Relaxed structures: P42/mbc PdSe(110) on P42/mnm MgF2(110)

1 cell of PdSe(110) on 6 of MgF2(110), with [001] along [1-11]; the film is strained by +2.8% and −1.0% in the plane and −1.0% along its normal. The learned potential PET-MAD placed the film on the substrate, for up to three pairs of terminations. DFT then relaxed up to 6 Å on each side of the interface, with the rest of the substrate held and the rest of the film rigid, and the same atoms of each slab alone.

The interface (144 F, 72 Mg, 72 Pd and 72 Se atoms), relaxed in r2SCAN+rVV10:
360
Lattice="3.0267 6.4861 0 -15.1333 6.4861 0 0 0 60.48" pbc="T T F"
F -0.003 0.006 6.989
F -12.109 6.492 6.989
F -9.083 6.492 6.989
F -6.056 6.492 6.989
F -3.029 6.492 6.989
F -0.003 6.492 6.989
Mg -13.622 6.487 8.14
Mg -10.595 6.487 8.14
Mg -7.568 6.487 8.14
Mg -4.542 6.487 8.14
Mg -1.515 6.487 8.14
Mg 1.512 6.487 8.14
F -4.538 2.018 8.188
F -1.512 2.018 8.188
F -7.565 4.469 8.176
F -4.538 4.469 8.176
F -1.511 4.469 8.176
F 1.515 4.469 8.176
F -13.618 8.504 8.188
F -10.592 8.504 8.188
F -7.565 8.504 8.188
F -4.538 8.504 8.188
F -10.591 10.955 8.176
F -7.565 10.955 8.176
Mg -6.052 3.243 8.395
Mg -3.025 3.243 8.395
Mg 0.002 3.244 8.395
Mg -12.105 9.73 8.395
Mg -9.078 9.73 8.395
Mg -6.052 9.73 8.395
F -12.109 6.482 9.546
F -9.082 6.482 9.546
F -6.055 6.482 9.546
F -3.029 6.482 9.546
F -0.002 6.482 9.546
F 3.025 6.482 9.546
F -6.053 3.248 10.302
F -3.027 3.248 10.302
F 0 3.248 10.302
F -12.107 9.734 10.302
F -9.08 9.734 10.302
F -6.053 9.734 10.302
Mg 0 0 11.519
Mg -12.106 6.486 11.519
Mg -9.08 6.486 11.519
Mg -6.053 6.486 11.519
Mg -3.026 6.486 11.519
Mg 0 6.486 11.519
F -1.513 1.288 11.552
Mg -7.567 3.245 11.599
Mg -4.54 3.245 11.599
Mg -1.513 3.245 11.599
Mg 1.513 3.245 11.599
F -10.593 5.201 11.557
F -7.566 5.201 11.557
F -4.539 5.201 11.557
F -1.513 5.201 11.557
F 1.514 5.201 11.557
F -13.62 7.774 11.552
F -10.593 7.774 11.552
F -7.566 7.774 11.552
F -4.54 7.774 11.552
F -1.513 7.774 11.552
Mg -10.593 9.731 11.599
Mg -7.567 9.731 11.599
F -10.593 11.687 11.557
F -6.053 3.243 12.85
F -3.027 3.243 12.85
F 0 3.243 12.85
F -12.107 9.729 12.85
F -9.08 9.729 12.85
F -6.053 9.729 12.85
F 0 0 13.533
F -12.107 6.486 13.533
F -9.08 6.486 13.533
F -6.053 6.486 13.533
F -3.027 6.486 13.533
F 0 6.486 13.533
F -4.54 1.963 14.813
F -1.513 1.963 14.813
Mg -6.053 3.243 14.813
Mg -3.027 3.243 14.813
Mg 0 3.243 14.813
F -7.567 4.523 14.813
F -4.54 4.523 14.813
F -1.513 4.523 14.813
F 1.513 4.523 14.813
Mg -13.62 6.486 14.813
Mg -10.593 6.486 14.813
Mg -7.567 6.486 14.813
Mg -4.54 6.486 14.813
Mg -1.513 6.486 14.813
Mg 1.513 6.486 14.813
F -13.62 8.45 14.813
F -10.593 8.45 14.813
F -7.567 8.45 14.813
F -4.54 8.45 14.813
Mg -12.107 9.729 14.813
Mg -9.08 9.729 14.813
Mg -6.053 9.729 14.813
F -10.593 11.009 14.813
F -7.567 11.009 14.813
F 0 0 16.093
F -12.107 6.486 16.093
F -9.08 6.486 16.093
F -6.053 6.486 16.093
F -3.027 6.486 16.093
F 0 6.486 16.093
F -6.053 3.243 16.776
F -3.027 3.243 16.776
F 0 3.243 16.776
F -12.107 9.729 16.776
F -9.08 9.729 16.776
F -6.053 9.729 16.776
Mg 0 0 18.056
F -1.513 1.28 18.056
Mg -7.567 3.243 18.056
Mg -4.54 3.243 18.056
Mg -1.513 3.243 18.056
Mg 1.513 3.243 18.056
F -10.593 5.206 18.056
F -7.567 5.206 18.056
F -4.54 5.206 18.056
F -1.513 5.206 18.056
F 1.513 5.206 18.056
Mg -12.107 6.486 18.056
Mg -9.08 6.486 18.056
Mg -6.053 6.486 18.056
Mg -3.027 6.486 18.056
Mg 0 6.486 18.056
F -13.62 7.766 18.056
F -10.593 7.766 18.056
F -7.567 7.766 18.056
F -4.54 7.766 18.056
F -1.513 7.766 18.056
Mg -10.593 9.729 18.056
Mg -7.567 9.729 18.056
F -10.593 11.693 18.056
F -6.053 3.243 19.335
F -3.027 3.243 19.335
F 0 3.243 19.335
F -12.107 9.729 19.335
F -9.08 9.729 19.335
F -6.053 9.729 19.335
F 0 0 20.019
F -12.107 6.486 20.019
F -9.08 6.486 20.019
F -6.053 6.486 20.019
F -3.027 6.486 20.019
F 0 6.486 20.019
F -4.535 1.959 21.316
F -1.518 1.959 21.318
Mg -6.047 3.248 21.345
Mg -0.006 3.244 21.347
F -7.557 4.532 21.314
F -4.534 4.533 21.317
F -1.517 4.532 21.315
F 1.502 4.53 21.303
Mg -13.616 6.487 21.284
Mg -10.593 6.489 21.311
Mg -7.571 6.491 21.284
Mg -4.538 6.492 21.266
Mg -1.513 6.489 21.272
Mg 1.512 6.486 21.267
F -13.629 8.446 21.316
F -10.597 8.447 21.313
F -7.563 8.448 21.302
F -4.528 8.448 21.304
Mg -12.112 9.731 21.331
Mg -9.079 9.733 21.325
Mg -6.047 9.733 21.33
F -10.597 11.016 21.302
F -7.562 11.018 21.311
Mg -3.026 3.246 21.357
F -12.124 6.493 22.597
F -9.061 6.488 22.6
F -6.036 6.503 22.564
F -3.025 6.495 22.574
F -0.002 6.484 22.574
F 3.01 6.479 22.566
F -6.027 3.243 23.32
F -3.026 3.252 23.337
F -0.023 3.262 23.322
F -9.077 9.742 23.28
F -6.027 9.714 23.288
F -12.133 9.764 23.289
Mg -6.041 6.52 24.472
Mg -3.023 6.503 24.485
Mg -0.002 6.488 24.485
Mg 3.017 6.474 24.475
F -10.609 5.263 24.602
F -7.522 5.28 24.642
Mg -12.112 6.511 24.554
Mg -9.072 6.491 24.559
F -13.662 7.718 24.642
F -10.576 7.741 24.583
Mg -10.598 9.729 24.646
Mg -7.56 9.758 24.648
F -1.518 1.225 24.693
Mg 1.488 3.234 24.701
Mg -7.537 3.276 24.697
F -4.533 5.281 24.694
F -1.516 5.267 24.701
F 1.505 5.253 24.703
F -7.541 7.749 24.669
F -4.53 7.741 24.701
F -1.508 7.724 24.698
F -10.611 11.736 24.661
Mg -1.518 3.245 24.758
Mg -4.533 3.26 24.757
F -12.111 9.626 25.809
F -9.081 9.742 25.815
F -6.041 9.873 25.803
F 0.007 3.239 25.89
F -6.057 3.266 25.887
F -3.026 3.252 25.905
Se -9.413 6.237 27.621
Se -11.771 6.918 27.616
Se -10.809 10.805 28.031
Se -7.355 8.853 28.052
Pd -12.028 9.008 29.148
Pd -9.163 4.167 29.158
Pd -11.892 5.14 29.325
Pd -9.298 8.028 29.329
Pd -14.413 6.2 29.415
Pd -6.765 6.976 29.428
Se -7.402 5.042 30.691
Se -13.786 8.137 30.686
Se -5.704 8.773 30.671
Se -12.451 10.891 30.662
Se -10.598 6.585 30.885
Se -9.083 9.829 30.928
Pd -6.485 2.909 31.512
Pd 0.437 3.792 31.508
Pd -3.768 1.784 31.742
Pd -2.29 4.915 31.723
Se -1.559 2.649 32.39
Se -4.492 4.065 32.384
Se -0.001 6.032 32.437
Se -3.014 7.159 32.436
Pd -8.886 5.838 32.461
Pd -12.3 7.349 32.461
Pd -7.325 9.168 32.484
Pd -10.834 10.502 32.483
Pd -0.877 0.47 33.204
Pd -5.168 6.244 33.202
Se -10.591 6.599 34.021
Se -9.077 9.84 34.072
Se -7.208 5.366 34.174
Se -13.971 7.834 34.177
Se -5.853 8.269 34.239
Se -12.303 11.416 34.239
Pd -3.025 3.358 34.292
Pd -1.507 6.605 34.342
Pd -6.924 3.091 35.128
Pd 0.876 3.622 35.127
Pd -10.654 4.676 35.504
Pd -10.531 8.521 35.5
Pd -13.822 6.036 35.855
Pd -7.358 7.161 35.852
Se -1.314 2.83 35.975
Se -4.732 3.884 35.98
Se 0.035 5.747 36.042
Se -3.054 7.454 36.042
Se -9.043 5.746 37.043
Se -12.136 7.454 37.042
Se -7.368 9.316 37.109
Se -10.786 10.372 37.107
Pd -1.305 0.676 37.233
Pd -4.739 6.037 37.233
Pd -4.473 2.033 37.586
Pd -1.576 4.678 37.582
Pd -8.203 3.622 37.961
Pd -12.977 9.575 37.958
Pd -10.591 6.599 38.741
Se 0.202 1.786 38.847
Se -6.248 4.931 38.845
Pd -9.079 9.846 38.791
Se 1.87 5.366 38.911
Se -4.888 7.837 38.91
Se -3.023 3.357 39.016
Se -1.51 6.601 39.066
Pd -14.167 6.172 39.897
Pd -7.014 7.027 39.891
Pd -1.302 2.616 40.597
Pd -4.745 4.106 40.596
Pd 0.21 5.853 40.64
Se -9.106 6.004 40.588
Se -12.073 7.195 40.589
Pd -3.229 7.351 40.642
Se -7.595 9.246 40.648
Se -10.559 10.441 40.649
Pd -8.531 3.785 41.347
Pd -12.651 9.414 41.344
Se -3.024 3.356 42.174
Se -1.51 6.597 42.225
Se 0.358 2.123 42.327
Se -6.404 4.591 42.329
Se 1.714 5.026 42.392
Pd -10.592 6.601 42.445
Se -4.736 8.174 42.392
Pd -9.074 9.848 42.495
Pd -14.491 6.334 43.281
Pd -6.691 6.865 43.28
Pd -3.087 1.433 43.657
Pd -2.965 5.278 43.653
Pd -6.256 2.793 44.008
Pd 0.209 3.918 44.005
Se -8.881 6.073 44.128
Se -12.298 7.127 44.133
Se -7.532 8.99 44.195
Se -10.62 10.697 44.195
Se -1.477 2.503 45.196
Se -4.569 4.211 45.195
Se 0.199 6.073 45.262
Se -3.22 7.129 45.26
Pd -8.871 3.919 45.386
Pd -12.305 9.28 45.386
Pd -12.039 5.276 45.739
Pd -9.143 7.922 45.735
Pd -0.636 0.379 46.114
Pd -5.41 6.332 46.111
Pd -3.024 3.356 46.894
Pd -1.512 6.603 46.944
Se -7.365 5.029 47
Se -13.815 8.174 46.998
Se -5.696 8.609 47.064
Se -12.455 11.08 47.063
Se -10.589 6.6 47.169
Se -9.077 9.844 47.219
Pd 0.418 3.864 47.648
Pd -6.599 2.919 47.836
Se -4.63 4.042 48.631
Pd -8.828 5.86 48.746
Pd -12.333 7.357 48.741
Se -3.138 7.22 48.763
Pd -7.33 9.069 48.789
Pd -10.829 10.582 48.784
Se -1.467 2.808 48.978
Se 0.05 5.966 49
Pd -5.175 6.188 49.628
Pd -0.868 0.535 49.667
Se -10.589 6.588 50.227
Pd 0.603 3.798 50.295
Se -9.08 9.822 50.265
Pd -3.499 2.996 50.362
Pd -6.421 2.797 50.537
Pd -1.552 7.058 50.463
Se -7.246 5.327 50.616
Se -13.89 7.842 50.606
Se -5.897 8.272 50.679
Se -12.24 11.386 50.654
Pd -10.719 4.68 51.728
Pd -10.459 8.484 51.744
Pd -7.813 7.318 52.126
Pd -13.35 5.848 52.154
Se -9.5 5.998 53.413
Se -11.663 7.157 53.432
Se -7.922 9.418 53.452
Se -10.222 10.23 53.468

The strained slab of P42/mbc PdSe(110) alone (72 Pd and 72 Se atoms), relaxed in r2SCAN+rVV10:
144
Lattice="3.0267 6.4861 0 -15.1333 6.4861 0 0 0 40.32" pbc="T T F"
Se -9.437 6.239 7.203
Se -11.791 6.925 7.203
Se -7.421 8.991 7.508
Se -10.781 10.661 7.51
Pd -9.192 4.213 8.741
Pd -12.036 8.951 8.742
Pd -11.903 5.119 8.872
Pd -6.838 7.078 8.882
Pd -9.325 8.046 8.871
Pd -11.363 12.574 8.885
Se -7.405 5.135 10.207
Se -13.822 8.031 10.21
Se -5.7 8.791 10.238
Se -12.498 10.859 10.239
Se -10.613 6.582 10.438
Se -9.1 9.825 10.501
Pd -6.487 3.001 11.052
Pd 0.395 3.681 11.053
Pd -2.207 5.145 11.335
Pd -0.856 8.026 11.33
Se -1.681 2.613 11.868
Se -4.411 4.071 11.866
Pd -8.891 5.86 12.011
Pd -12.334 7.307 12.013
Pd -7.338 9.16 12.048
Pd -10.86 10.491 12.05
Se 0.034 5.89 12.075
Se -3.096 7.283 12.078
Pd -0.909 0.496 12.786
Pd -5.18 6.188 12.784
Se -10.612 6.583 13.582
Se -9.098 9.824 13.634
Se -7.23 5.35 13.735
Se -13.992 7.818 13.738
Se -5.874 8.253 13.801
Se -12.324 11.401 13.801
Pd -3.047 3.342 13.854
Pd -1.528 6.59 13.904
Pd -6.946 3.075 14.69
Pd 0.855 3.607 14.688
Pd -10.675 4.661 15.065
Pd -10.553 8.505 15.062
Pd -13.844 6.021 15.417
Pd -7.38 7.146 15.414
Se -1.335 2.814 15.537
Se -4.753 3.868 15.541
Se 0.014 5.731 15.604
Se -3.075 7.438 15.604
Se -9.065 5.73 16.604
Se -12.157 7.438 16.604
Se -7.389 9.3 16.671
Se -10.808 10.356 16.669
Pd -1.326 0.66 16.795
Pd -4.76 6.021 16.795
Pd -4.494 2.017 17.148
Pd -1.597 4.663 17.144
Pd -8.225 3.606 17.522
Pd -12.998 9.559 17.519
Pd -10.612 6.583 18.302
Se 0.18 1.77 18.409
Se -6.269 4.915 18.407
Pd -9.1 9.83 18.353
Se 1.849 5.35 18.473
Se -4.91 7.821 18.472
Se -3.044 3.341 18.577
Se -1.531 6.585 18.628
Pd -14.188 6.156 19.458
Pd -7.035 7.011 19.453
Pd -1.324 2.601 20.158
Pd -4.766 4.09 20.158
Pd 0.189 5.837 20.202
Se -9.128 5.988 20.15
Se -12.094 7.179 20.151
Pd -3.251 7.335 20.203
Se -7.617 9.23 20.209
Se -10.581 10.425 20.211
Pd -8.552 3.769 20.909
Pd -12.672 9.398 20.905
Se -3.045 3.34 21.735
Se -1.531 6.581 21.787
Se 0.337 2.107 21.888
Se -6.426 4.575 21.891
Se 1.692 5.01 21.954
Pd -10.613 6.585 22.007
Se -4.758 8.158 21.954
Pd -9.095 9.833 22.057
Pd -14.512 6.318 22.843
Pd -6.712 6.85 22.841
Pd -3.108 1.418 23.218
Pd -2.986 5.262 23.215
Pd -6.277 2.777 23.57
Pd 0.187 3.903 23.567
Se -8.902 6.057 23.69
Se -12.32 7.111 23.694
Se -7.553 8.974 23.757
Se -10.642 10.681 23.757
Se -1.498 2.487 24.757
Se -4.591 4.195 24.757
Se 0.177 6.057 24.824
Se -3.241 7.113 24.822
Pd -8.893 3.903 24.948
Pd -12.327 9.264 24.948
Pd -12.061 5.26 25.301
Pd -9.164 7.906 25.297
Pd -0.658 0.363 25.675
Pd -5.431 6.316 25.672
Pd -3.045 3.34 26.455
Pd -1.533 6.587 26.506
Se -7.386 5.013 26.562
Se -13.836 8.158 26.56
Se -5.718 8.593 26.626
Se -12.476 11.064 26.625
Se -10.611 6.584 26.73
Se -9.098 9.828 26.781
Pd 0.396 3.848 27.21
Pd -6.62 2.903 27.397
Se -4.652 4.026 28.193
Pd -8.849 5.844 28.308
Se -3.159 7.204 28.325
Pd -12.354 7.341 28.303
Pd -10.851 10.566 28.346
Pd -7.352 9.053 28.35
Se -1.489 2.792 28.54
Se 0.029 5.95 28.562
Pd -0.889 0.519 29.229
Pd -5.196 6.172 29.19
Se -10.61 6.573 29.789
Se -9.102 9.806 29.826
Pd -3.521 2.98 29.924
Pd 0.581 3.782 29.856
Pd -1.574 7.042 30.025
Pd -6.442 2.781 30.099
Se -7.267 5.311 30.178
Se -13.911 7.826 30.167
Se -5.919 8.256 30.241
Se -12.262 11.37 30.216
Pd -10.74 4.665 31.289
Pd -10.48 8.468 31.305
Pd -13.372 5.832 31.715
Pd -7.835 7.302 31.687
Se -9.521 5.982 32.975
Se -11.684 7.141 32.994
Se -7.944 9.402 33.014
Se -10.243 10.214 33.03
